Relaxed surfaces of InTe (Pm-3m)

Miller indices refer to the conventional cell with roughly a = 3.9 Å. A slab's termination, or an adsorbate's site, needn't be the most stable one. Unless it was free, the lattice is the bulk crystal's, which may come from another functional.

A (210) slab (18 In and 18 Te atoms), relaxed in r2SCAN+rVV10 with the first 18 atoms held:
36
Lattice="7.6581 0 0 0 8.562 0 0 0 29.7516" pbc="T T F"
In 0 3.425 11.451
In 3.829 3.425 11.451
Te 1.915 5.993 12.307
Te 5.744 5.993 12.307
In 0 0 13.163
In 3.829 0 13.163
Te 1.915 2.569 14.02
Te 5.744 2.569 14.02
In 0 5.137 14.876
In 3.829 5.137 14.876
Te 1.915 7.706 15.732
Te 5.744 7.706 15.732
In 0 1.712 16.588
In 3.829 1.712 16.588
Te 1.915 4.281 17.444
Te 5.744 4.281 17.444
In 0 6.85 18.301
In 3.829 6.85 18.301
Te 1.915 3.082 7.048
Te 1.915 7.406 7.098
In 0.203 1.038 8.204
In 3.626 1.038 8.204
Te 5.744 3.054 8.985
In 0.301 5.553 8.987
In 3.528 5.553 8.987
Te 5.744 7.69 9.007
Te 1.915 1.11 10.619
Te 5.744 0.602 19.132
Te 1.915 2.584 20.744
In 4.13 4.721 20.765
In 7.357 4.721 20.765
Te 1.915 7.22 20.767
In 4.032 0.674 21.547
In 7.455 0.674 21.547
Te 5.744 2.869 22.653
Te 5.744 7.192 22.703

A (210) slab (9 In and 9 Te atoms), relaxed in r2SCAN+rVV10 with the first 8 atoms held:
18
Lattice="3.829 0 0 0 8.562 0 0 0 28.8954" pbc="T T F"
In 0 3.425 11.451
Te 1.915 5.993 12.307
In 0 0 13.163
Te 1.915 2.569 14.02
In 0 5.137 14.876
Te 1.915 7.706 15.732
In 0 1.712 16.588
Te 1.915 4.281 17.444
Te 1.915 7.948 7.322
In 0 1.378 8.455
Te 1.915 3.899 8.678
In 0 6.319 9.2
Te 1.915 0.888 10.866
In 0 6.717 17.819
In 0 3.772 20.02
In 0 7.814 20.455
Te 1.915 1.466 20.807
Te 1.915 5.772 21.479

A (111) slab (14 In and 14 Te atoms), relaxed in r2SCAN+rVV10 with the first 14 atoms held:
28
Lattice="5.4151 0 0 0 9.3792 0 0 0 29.8149" pbc="T T F"
Te 0 3.126 11.591
Te 2.708 7.816 11.591
In 2.708 1.563 12.697
In 0 6.253 12.697
Te 0 0 13.802
Te 2.708 4.69 13.802
In 0 3.126 14.907
In 2.708 7.816 14.907
Te 2.708 1.563 16.013
Te 0 6.253 16.013
In 0 0 17.118
In 2.708 4.69 17.118
Te 0 3.126 18.223
Te 2.708 7.816 18.223
Te 0 0.058 8
Te 2.708 2.329 8.274
Te 0 6.009 8.4
In 2.708 7.716 8.525
In 0 3.195 8.573
In 2.708 4.638 10.424
In 0 0.032 10.858
In 0 6.221 18.957
In 2.708 1.614 19.391
In 0 3.058 21.242
In 2.708 7.916 21.29
Te 0 0.244 21.415
Te 2.708 3.924 21.541
Te 0 6.195 21.815

A (100) slab (8 In and 8 Te atoms), relaxed in r2SCAN+rVV10 with the first 6 atoms held:
16
Lattice="3.829 0 0 0 7.6581 0 0 0 29.6562" pbc="T T F"
In 0 0 12.914
In 0 3.829 12.914
Te 1.915 1.915 14.828
Te 1.915 5.744 14.828
In 0 0 16.743
In 0 3.829 16.743
Te 1.915 5.744 7.201
In 0 4.1 8.945
In 0 7.387 8.945
Te 1.915 1.915 9.731
Te 1.915 5.744 11.021
Te 1.915 1.915 18.635
Te 1.915 5.744 19.925
In 0 0.271 20.711
In 0 3.558 20.711
Te 1.915 1.915 22.456

A (310) slab (13 In and 13 Te atoms), relaxed in r2SCAN+rVV10 with the first 12 atoms held:
26
Lattice="3.829 0 0 0 12.1085 0 0 0 30.081" pbc="T T F"
In 0 2.422 12.013
Te 1.915 8.476 12.013
Te 1.915 4.843 13.224
In 0 10.898 13.224
Te 1.915 1.211 14.435
In 0 7.265 14.435
In 0 3.633 15.646
Te 1.915 9.687 15.646
In 0 0 16.857
Te 1.915 6.054 16.857
Te 1.915 2.422 18.068
In 0 8.476 18.068
Te 1.915 11.205 6.757
In 0 8.946 7.999
Te 1.915 6.712 8.186
In 0 0.533 8.555
Te 1.915 2.485 9.692
Te 1.915 10.374 9.965
In 0 6.243 10.666
In 0 4.793 18.957
Te 1.915 10.835 19.56
In 0 1.012 20.294
Te 1.915 5.925 20.918
In 0 8.684 21.236
Te 1.915 1.833 22.318
In 0 4.275 22.958
